Relaxed structures: Fm-3m Pd(100) on Pcca BiGaO3(100)

13 cells of Pd(100) on 2 of BiGaO3(100), with [05-1] along [001]; the film is strained by +3.5% and −0.6% in the plane and −2.1% along its normal. The learned potential PET-MAD placed the film on the substrate, for up to three pairs of terminations. DFT then relaxed up to 6 Å on each side of the interface, with the rest of the substrate held and the rest of the film rigid, and the same atoms of each slab alone.

The interface (Bi28Ga28O84Pd78), relaxed in r2SCAN+rVV10:
218
Lattice="0 9.8779 0 -10.2863 0 0 0 0 43.2" pbc="T T F"
O -6.607 4.163 6.905
O -1.464 4.163 6.905
O -7.17 6.975 7.012
O -2.027 6.975 7.012
O -8.633 9.649 7.028
O -3.49 9.649 7.028
Bi -5.5 5.827 7.358
Bi -0.357 5.827 7.358
Bi -10.026 1.045 7.79
Bi -4.883 1.045 7.79
Ga -7.618 8.46 7.929
Ga -2.475 8.46 7.929
Ga -7.536 3.908 8.432
Ga -2.393 3.908 8.432
O -6.074 9.347 8.541
O -0.931 9.347 8.541
O -9.313 4.083 8.609
O -4.17 4.083 8.609
O -6.884 2.423 9.304
O -1.741 2.423 9.304
O -6.596 5.306 9.511
O -1.452 5.306 9.511
O -8.332 7.8 9.535
O -3.189 7.8 9.535
O -9.204 0.722 9.786
O -4.06 0.722 9.786
Bi -10.248 8.764 10.523
Bi -5.105 8.764 10.523
Ga -7.69 1.407 10.619
Ga -2.547 1.407 10.619
Bi -10.244 3.749 10.584
Bi -5.101 3.749 10.584
Ga -7.721 6.405 10.59
Ga -2.578 6.405 10.59
O -9.201 5.54 11.275
O -4.058 5.54 11.275
O -6.373 0.478 11.466
O -1.23 0.478 11.466
O -8.448 2.521 11.916
O -3.305 2.521 11.916
O -6.964 7.296 12.036
O -1.821 7.296 12.036
O -6.33 4.435 12.441
O -1.187 4.435 12.441
O -9.099 9.374 12.441
O -3.956 9.374 12.441
Bi -5.143 1.125 13.282
Bi 0 1.125 13.282
Ga -7.715 3.549 13.282
Ga -2.572 3.549 13.282
Bi -5.143 6.064 13.282
Bi 0 6.064 13.282
Ga -7.715 8.488 13.282
Ga -2.572 8.488 13.282
O -9.099 4.435 14.123
O -3.956 4.435 14.123
O -6.33 9.374 14.123
O -1.187 9.374 14.123
O -6.997 2.47 14.635
O -1.854 2.47 14.635
O -8.432 7.408 14.635
O -3.289 7.408 14.635
O -9.099 0.504 15.147
O -3.956 0.504 15.147
O -6.33 5.443 15.147
O -1.187 5.443 15.147
Ga -7.715 1.39 15.988
Ga -2.572 1.39 15.988
Bi -5.143 3.814 15.988
Bi 0 3.814 15.988
Ga -7.715 6.329 15.988
Ga -2.572 6.329 15.988
Bi -5.143 8.753 15.988
Bi 0 8.753 15.988
O -6.33 0.504 16.829
O -1.187 0.504 16.829
O -9.099 5.443 16.829
O -3.956 5.443 16.829
O -8.432 2.47 17.342
O -3.289 2.47 17.342
O -6.997 7.408 17.342
O -1.854 7.408 17.342
O -6.33 4.435 17.854
O -1.187 4.435 17.854
O -9.099 9.374 17.854
O -3.956 9.374 17.854
Bi -5.143 1.125 18.695
Bi 0 1.125 18.695
Ga -7.715 3.549 18.695
Ga -2.572 3.549 18.695
Bi -5.143 6.064 18.695
Bi 0 6.064 18.695
Ga -7.715 8.488 18.695
Ga -2.572 8.488 18.695
O -9.099 4.435 19.536
O -3.956 4.435 19.536
O -6.33 9.374 19.536
O -1.187 9.374 19.536
O -8.445 7.297 19.939
O -3.296 7.288 19.927
O -1.865 2.548 20.102
O -7.007 2.56 20.122
O -9.091 0.547 20.546
O -3.943 0.493 20.539
O -1.012 5.541 20.732
O -6.181 5.553 20.686
Ga -7.704 6.36 21.341
Ga -2.527 6.403 21.339
Ga -7.732 1.403 21.409
Ga -2.601 1.399 21.387
Bi -10.272 3.743 21.358
Bi -5.18 3.778 21.399
Bi -5.216 8.818 21.497
Bi -0.081 8.832 21.48
O -6.341 0.588 22.281
O -1.173 0.649 22.259
O -8.766 5.181 22.326
O -3.56 5.206 22.323
O -1.974 7.803 22.44
O -7.085 7.66 22.515
O -3.461 2.353 22.738
O -8.492 2.395 22.81
Ga -2.744 3.869 23.445
O -0.943 3.949 23.421
O -6.117 4.263 23.413
O -9.36 9.393 23.422
Ga -7.894 3.99 23.544
O -4.241 9.328 23.535
Ga -7.923 8.402 23.967
Ga -2.588 8.633 23.984
Bi -10.257 1.264 24.316
Bi -5.372 1.049 24.456
Bi -4.9 6.051 24.482
Bi -0.059 5.816 24.63
O -3.694 4.347 24.91
O -8.428 6.931 24.933
O -2.919 7.07 24.922
O -1.557 9.779 25.028
O -8.887 4.216 25.082
O -6.982 9.555 25.067
Pd -8.423 0.779 26.57
Pd -2.134 1.506 26.727
Pd -10.007 3.016 26.71
Pd -7.517 4.575 26.817
Pd -6.653 8.356 26.847
Pd -0.491 9.047 26.782
Pd -4.422 0.041 26.856
Pd -6.044 2.3 26.852
Pd -3.675 3.739 26.864
Pd -1.297 5.287 26.933
Pd -9.13 6.895 26.912
Pd -2.926 7.58 26.907
Pd -5.22 6.059 27.054
Pd -0.068 1.152 28.648
Pd -8.049 2.622 28.71
Pd -1.667 3.336 28.734
Pd -9.565 4.912 28.748
Pd -8.797 8.817 28.721
Pd -6.442 0.404 28.76
Pd -4.038 1.923 28.783
Pd -5.697 4.142 28.821
Pd -7.208 6.514 28.811
Pd -0.829 7.235 28.775
Pd -2.443 9.495 28.763
Pd -3.228 5.665 28.852
Pd -4.812 8.025 28.854
Pd -4.418 0.028 30.687
Pd -8.415 0.775 30.669
Pd -2.038 1.512 30.664
Pd -6.047 2.265 30.679
Pd -9.985 3.017 30.653
Pd -3.651 3.78 30.683
Pd -7.642 4.554 30.665
Pd -1.245 5.292 30.653
Pd -5.242 6.078 30.688
Pd -9.185 6.859 30.666
Pd -2.827 7.6 30.684
Pd -6.826 8.396 30.683
Pd -0.464 9.142 30.657
Pd -6.415 0.382 32.562
Pd -0.085 1.142 32.562
Pd -4.042 1.902 32.562
Pd -7.998 2.662 32.562
Pd -1.668 3.422 32.562
Pd -5.624 4.181 32.562
Pd -9.581 4.941 32.562
Pd -3.251 5.701 32.562
Pd -7.207 6.461 32.562
Pd -0.877 7.221 32.562
Pd -4.833 7.981 32.562
Pd -8.789 8.74 32.562
Pd -2.459 9.5 32.562
Pd -4.437 0.003 34.449
Pd -8.393 0.762 34.449
Pd -2.063 1.522 34.449
Pd -6.019 2.282 34.449
Pd -9.976 3.042 34.449
Pd -3.646 3.802 34.449
Pd -7.602 4.562 34.449
Pd -1.272 5.322 34.449
Pd -5.228 6.081 34.449
Pd -9.184 6.841 34.449
Pd -2.854 7.601 34.449
Pd -6.811 8.361 34.449
Pd -0.481 9.121 34.449
Pd -6.415 0.382 36.325
Pd -0.085 1.142 36.325
Pd -4.042 1.902 36.325
Pd -7.998 2.662 36.325
Pd -1.668 3.422 36.325
Pd -5.624 4.181 36.325
Pd -9.58 4.941 36.325
Pd -3.25 5.701 36.325
Pd -7.207 6.461 36.325
Pd -0.877 7.221 36.325
Pd -4.833 7.981 36.325
Pd -8.789 8.741 36.325
Pd -2.459 9.5 36.325

The strained slab of Fm-3m Pd(100) alone (Pd78), relaxed in r2SCAN+rVV10:
78
Lattice="0 9.8779 0 -10.2863 0 0 0 0 23.04" pbc="T T F"
Pd -8.391 0.745 6.814
Pd -2.059 1.509 6.814
Pd -6.016 2.269 6.813
Pd -9.973 3.022 6.816
Pd -3.644 3.786 6.814
Pd -7.599 4.544 6.815
Pd -1.268 5.303 6.814
Pd -5.228 6.061 6.811
Pd -9.182 6.823 6.813
Pd -2.855 7.586 6.811
Pd -6.809 8.343 6.812
Pd -0.48 9.107 6.812
Pd -4.435 9.866 6.811
Pd -6.411 0.365 8.688
Pd -0.083 1.123 8.692
Pd -4.038 1.886 8.692
Pd -7.993 2.643 8.692
Pd -1.665 3.404 8.693
Pd -5.62 4.165 8.693
Pd -9.579 4.924 8.69
Pd -3.248 5.685 8.69
Pd -7.204 6.444 8.69
Pd -0.876 7.205 8.688
Pd -4.831 7.963 8.687
Pd -8.788 8.722 8.69
Pd -2.458 9.485 8.69
Pd -8.391 0.743 10.578
Pd -2.061 1.503 10.58
Pd -6.017 2.263 10.577
Pd -9.973 3.024 10.578
Pd -3.644 3.785 10.579
Pd -7.6 4.544 10.578
Pd -1.27 5.305 10.578
Pd -5.227 6.065 10.579
Pd -9.184 6.822 10.578
Pd -2.853 7.583 10.577
Pd -6.81 8.343 10.576
Pd -0.479 9.1 10.578
Pd -4.435 9.861 10.578
Pd -6.413 0.364 12.467
Pd -0.083 1.123 12.467
Pd -4.039 1.883 12.467
Pd -7.995 2.643 12.467
Pd -1.665 3.403 12.467
Pd -5.621 4.163 12.467
Pd -9.578 4.923 12.467
Pd -3.248 5.682 12.467
Pd -7.204 6.442 12.467
Pd -0.874 7.202 12.467
Pd -4.83 7.962 12.467
Pd -8.786 8.722 12.467
Pd -2.456 9.482 12.467
Pd -8.39 0.744 14.353
Pd -2.06 1.504 14.353
Pd -6.017 2.264 14.353
Pd -9.973 3.023 14.353
Pd -3.643 3.783 14.353
Pd -7.599 4.543 14.353
Pd -1.269 5.303 14.353
Pd -5.225 6.063 14.353
Pd -9.182 6.822 14.353
Pd -2.852 7.582 14.353
Pd -6.808 8.342 14.353
Pd -0.478 9.102 14.353
Pd -4.434 9.862 14.353
Pd -6.412 0.364 16.229
Pd -0.082 1.123 16.229
Pd -4.039 1.883 16.229
Pd -7.995 2.643 16.229
Pd -1.665 3.403 16.229
Pd -5.621 4.163 16.229
Pd -9.577 4.923 16.229
Pd -3.247 5.683 16.229
Pd -7.204 6.442 16.229
Pd -0.874 7.202 16.229
Pd -4.83 7.962 16.229
Pd -8.786 8.722 16.229
Pd -2.456 9.482 16.229
